Relaxed structures: W3MoMn8

One point defect at a time was put into W3MoMn8: W-on-Mn antisite (site 1 of 4); W-on-Mn antisite (site 4 of 4). The perfect cell has 36 atoms. Its lattice was held, and the atoms relaxed.

W3MoMn8 (P3m1), relaxed in r2SCAN+rVV10:
{"group": "P3m1", "cell": {"a": 4.666, "c": 7.665}, "sites": [["Mn", "1b", "1/3", "2/3", 0.0698], ["Mn", "1b", "1/3", "2/3", 0.5697], ["Mn", "3d", 0.161, 0.322, 0.3208], ["Mn", "3d", 0.5055, 0.0111, 0.8209], ["Mo", "1c", "2/3", "1/3", 0.1369], ["W", "1a", 0, 0, 0.0062], ["W", "1a", 0, 0, 0.6354], ["W", "1c", "2/3", "1/3", 0.5067]]}

A neutral W-on-Mn antisite (site 1 of 4) in W3MoMn8 (P3m1), 36-atom cell, relaxed in r2SCAN:
{"group": "P31m", "cell": {"a": 8.099, "c": 7.684}, "sites": [["Mn", "1a", 0, 0, 0.9308], ["Mn", "2b", "1/3", "2/3", 0.4303], ["Mn", "2b", "1/3", "2/3", 0.9302], ["Mn", "3c", 0, 0.1772, 0.6885], ["Mn", "3c", 0, 0.823, 0.1703], ["Mn", "6d", 0.1625, 0.4942, 0.6794], ["Mn", "6d", 0.1626, 0.6682, 0.1789], ["Mo", "3c", 0, 0.6648, 0.8627], ["W", "1a", 0, 0, 0.43], ["W", "3c", 0, 0.3352, 0.994], ["W", "3c", 0, 0.339, 0.3649], ["W", "3c", 0, 0.6615, 0.4929]]}

A neutral W-on-Mn antisite (site 1 of 4) in W3MoMn8 (P3m1), 36-atom cell, relaxed in PBEsol:
{"group": "P31m", "cell": {"a": 8.063, "c": 7.667}, "sites": [["Mn", "1a", 0, 0, 0.9303], ["Mn", "2b", "1/3", "2/3", 0.43], ["Mn", "2b", "1/3", "2/3", 0.93], ["Mn", "3c", 0, 0.1764, 0.6881], ["Mn", "3c", 0, 0.8237, 0.1706], ["Mn", "6d", 0.1625, 0.4949, 0.6794], ["Mn", "6d", 0.1626, 0.6676, 0.1789], ["Mo", "3c", 0, 0.6651, 0.863], ["W", "1a", 0, 0, 0.4298], ["W", "3c", 0, 0.335, 0.9939], ["W", "3c", 0, 0.3387, 0.364], ["W", "3c", 0, 0.6616, 0.4942]]}

A neutral W-on-Mn antisite (site 1 of 4) in W3MoMn8 (P3m1), 36-atom cell, relaxed in r2SCAN+rVV10:
{"group": "P31m", "cell": {"a": 8.081, "c": 7.665}, "sites": [["Mn", "1a", 0, 0, 0.0693], ["Mn", "2b", "1/3", "2/3", 0.0698], ["Mn", "2b", "1/3", "2/3", 0.5697], ["Mn", "3c", 0, 0.1769, 0.8297], ["Mn", "3c", 0, 0.823, 0.3116], ["Mn", "6d", 0.1625, 0.6681, 0.3207], ["Mn", "6d", 0.1626, 0.4946, 0.8211], ["Mo", "3c", 0, 0.3352, 0.1371], ["W", "1a", 0, 0, 0.5701], ["W", "3c", 0, 0.3384, 0.5069], ["W", "3c", 0, 0.6612, 0.6352], ["W", "3c", 0, 0.6648, 0.0061]]}

A neutral W-on-Mn antisite (site 4 of 4) in W3MoMn8 (P3m1), 36-atom cell, relaxed in r2SCAN:
36
Lattice="0 0 7.6835 0 8.0992 0 -7.0141 -4.0496 0" pbc="T T T"
Mn -5.897 -1.995 1.378
Mn -2.348 -0.053 1.376
Mn -6.994 -0.038 1.377
Mn -3.537 2.042 1.375
Mn -1.126 2.027 1.377
Mn -5.804 2.06 1.376
Mn -4.67 3.994 1.375
Mn -3.456 6.097 1.375
Mn -1.199 6.092 1.375
W -4.675 0 2.796
W -2.33 4.045 2.779
W 0 8.098 2.796
Mn -4.718 -2.676 3.22
Mn -2.341 1.362 3.287
Mn -0.012 5.396 3.287
W -2.314 -1.317 3.772
W -4.692 2.662 3.772
W -0.002 2.701 3.784
Mn -5.936 -3.385 5.217
Mn -4.713 -1.267 5.217
Mn -1.138 0.645 5.218
Mn -5.803 0.663 5.218
Mn -3.552 0.653 5.22
Mn -2.274 2.671 5.218
W -3.484 4.711 5.228
Mn -1.112 4.684 5.218
Mn -0.003 6.799 5.22
Mo -2.313 -1.317 6.648
Mo -4.693 2.662 6.648
Mo -0.003 2.702 6.636
Mn -4.726 -2.671 7.233
Mn -2.34 1.362 7.166
Mn -0.011 5.395 7.166
W -4.675 0.001 7.64
W 0 8.098 7.64
W -2.323 4.041 7.668

A neutral W-on-Mn antisite (site 4 of 4) in W3MoMn8 (P3m1), 36-atom cell, relaxed in PBEsol:
36
Lattice="0 0 7.6668 0 8.0635 0 -6.9832 -4.0317 0" pbc="T T T"
Mn -5.867 -1.988 1.374
Mn -6.966 -0.038 1.373
Mn -2.335 -0.049 1.372
Mn -5.78 2.046 1.372
Mn -3.521 2.033 1.372
Mn -1.123 2.02 1.373
Mn -4.65 3.98 1.372
Mn -3.444 6.069 1.372
Mn -1.193 6.064 1.372
W -4.654 0 2.788
W -6.982 4.03 2.788
W -2.32 4.028 2.771
Mn -4.7 -2.662 3.223
Mn -2.329 1.352 3.28
Mn -0.007 5.373 3.28
W -2.303 -1.312 3.766
W -4.671 2.65 3.766
W -0.004 2.69 3.779
Mn -5.907 -3.369 5.207
Mn -4.691 -1.263 5.207
Mn -1.134 0.641 5.208
Mn -5.778 0.662 5.208
Mn -3.533 0.653 5.208
Mn -2.263 2.661 5.208
W -3.468 4.69 5.217
Mn -1.109 4.661 5.208
Mn -0.004 6.765 5.208
Mo -2.302 -1.312 6.634
Mo -4.671 2.649 6.634
Mo -0.006 2.691 6.622
Mn -2.329 1.352 7.146
Mn -0.007 5.373 7.146
Mn -4.709 -2.657 7.206
W -4.653 0.001 7.625
W 0 8.061 7.625
W -2.315 4.025 7.652

A neutral W-on-Mn antisite (site 4 of 4) in W3MoMn8 (P3m1), 36-atom cell, relaxed in r2SCAN+rVV10:
36
Lattice="0 0 7.6653 0 8.081 0 -6.9983 -4.0405 0" pbc="T T T"
Mn -5.883 -1.991 1.374
Mn -2.342 -0.052 1.373
Mn -6.979 -0.038 1.373
Mn -3.529 2.037 1.372
Mn -1.124 2.023 1.373
Mn -5.792 2.054 1.373
Mn -4.659 3.985 1.372
Mn -3.448 6.083 1.372
Mn -1.196 6.078 1.372
W -4.665 0 2.79
W -2.325 4.036 2.772
W 0.001 8.08 2.79
Mn -4.707 -2.67 3.214
Mn -2.335 1.358 3.28
Mn -0.011 5.384 3.28
W -2.309 -1.314 3.763
W -4.682 2.657 3.763
W -0.003 2.695 3.775
Mn -5.922 -3.377 5.204
Mn -4.702 -1.264 5.204
Mn -1.135 0.644 5.206
Mn -5.791 0.661 5.206
Mn -3.543 0.652 5.207
Mn -2.27 2.665 5.206
W -3.476 4.701 5.216
Mn -1.11 4.674 5.206
Mn -0.003 6.783 5.207
Mo -2.308 -1.314 6.633
Mo -4.682 2.656 6.633
Mo -0.004 2.696 6.622
Mn -2.335 1.358 7.148
Mn -0.011 5.384 7.148
Mn -4.715 -2.665 7.214
W -4.664 0 7.621
W -2.318 4.032 7.649
W 0 8.08 7.621
